Relaxed surfaces of LaCoGe3 (I4mm)

Miller indices refer to the conventional cell with roughly a = 4.3 Å, c = 9.8 Å. A slab's termination, or an adsorbate's site, needn't be the most stable one. Unless it was free, the lattice is the bulk crystal's, which may come from another functional.

A (100) slab with N added as an adsorbate (Co8Ge24La8N), relaxed in RPBE with the first 20 atoms held:
41
Lattice="8.8 0 0 0 10.0198 0 0 0 22.24" pbc="T T F"
Ge 2.2 2.563 6.482
Ge 6.6 2.563 6.482
Ge 0 4.247 6.465
Ge 4.4 4.247 6.465
Ge 2.2 7.507 6.498
Ge 6.6 7.507 6.498
La 0 9.97 6.719
La 4.4 9.97 6.719
Co 0 6.582 6.778
Co 4.4 6.582 6.778
Co 2.2 1.651 8.748
Co 6.6 1.651 8.748
Ge 0 2.599 8.687
Ge 4.4 2.599 8.687
La 2.2 5.026 8.759
La 6.6 5.026 8.759
Ge 0 7.589 8.836
Ge 4.4 7.589 8.836
Ge 2.2 9.34 8.756
Ge 6.6 9.34 8.756
La 0 0.083 10.934
La 4.4 0.057 10.906
Ge 2.236 2.592 10.898
Ge 6.564 2.592 10.898
Ge 0 4.272 10.887
Ge 4.4 4.349 11.015
Co 4.4 6.671 10.995
Ge 2.231 7.674 11.03
Ge 6.569 7.674 11.03
Co 0 6.677 11.153
Co 2.2 1.599 12.96
Co 6.6 1.599 12.96
La 2.064 5.038 13.032
La 6.735 5.039 13.032
Ge 0 2.514 13.206
N 0 6.175 13.218
Ge 4.4 2.457 13.254
Ge 4.4 7.612 13.255
Ge 0 8.038 13.292
Ge 2.394 9.358 13.322
Ge 6.406 9.358 13.322

A (100) slab with N added as an adsorbate (Co8Ge24La8N), relaxed in RPBE with the first 20 atoms held:
41
Lattice="8.8 0 0 0 10.0198 0 0 0 22.24" pbc="T T F"
Ge 2.2 2.563 6.482
Ge 6.6 2.563 6.482
Ge 0 4.247 6.465
Ge 4.4 4.247 6.465
Ge 2.2 7.507 6.498
Ge 6.6 7.507 6.498
La 0 9.97 6.719
La 4.4 9.97 6.719
Co 0 6.582 6.778
Co 4.4 6.582 6.778
Co 2.2 1.651 8.748
Co 6.6 1.651 8.748
Ge 0 2.599 8.687
Ge 4.4 2.599 8.687
La 2.2 5.026 8.759
La 6.6 5.026 8.759
Ge 0 7.589 8.836
Ge 4.4 7.589 8.836
Ge 2.2 9.34 8.756
Ge 6.6 9.34 8.756
Ge 0 4.344 10.817
Ge 2.186 2.575 10.933
Ge 6.614 2.575 10.933
La 4.4 10.01 10.948
La 0 0.03 10.978
Co 0 6.641 10.975
Co 4.4 6.635 10.983
Ge 4.4 4.312 11.085
Ge 2.203 7.555 11.053
Ge 6.597 7.555 11.053
Co 2.211 1.467 12.961
Co 6.589 1.467 12.961
Ge 0 7.603 13.206
Ge 4.4 2.342 13.272
La 1.954 4.814 13.258
La 6.846 4.814 13.258
Ge 4.4 7.491 13.251
Ge 2.234 9.181 13.265
Ge 6.566 9.181 13.265
Ge 0 2.19 13.55
N 0 4.006 14.103
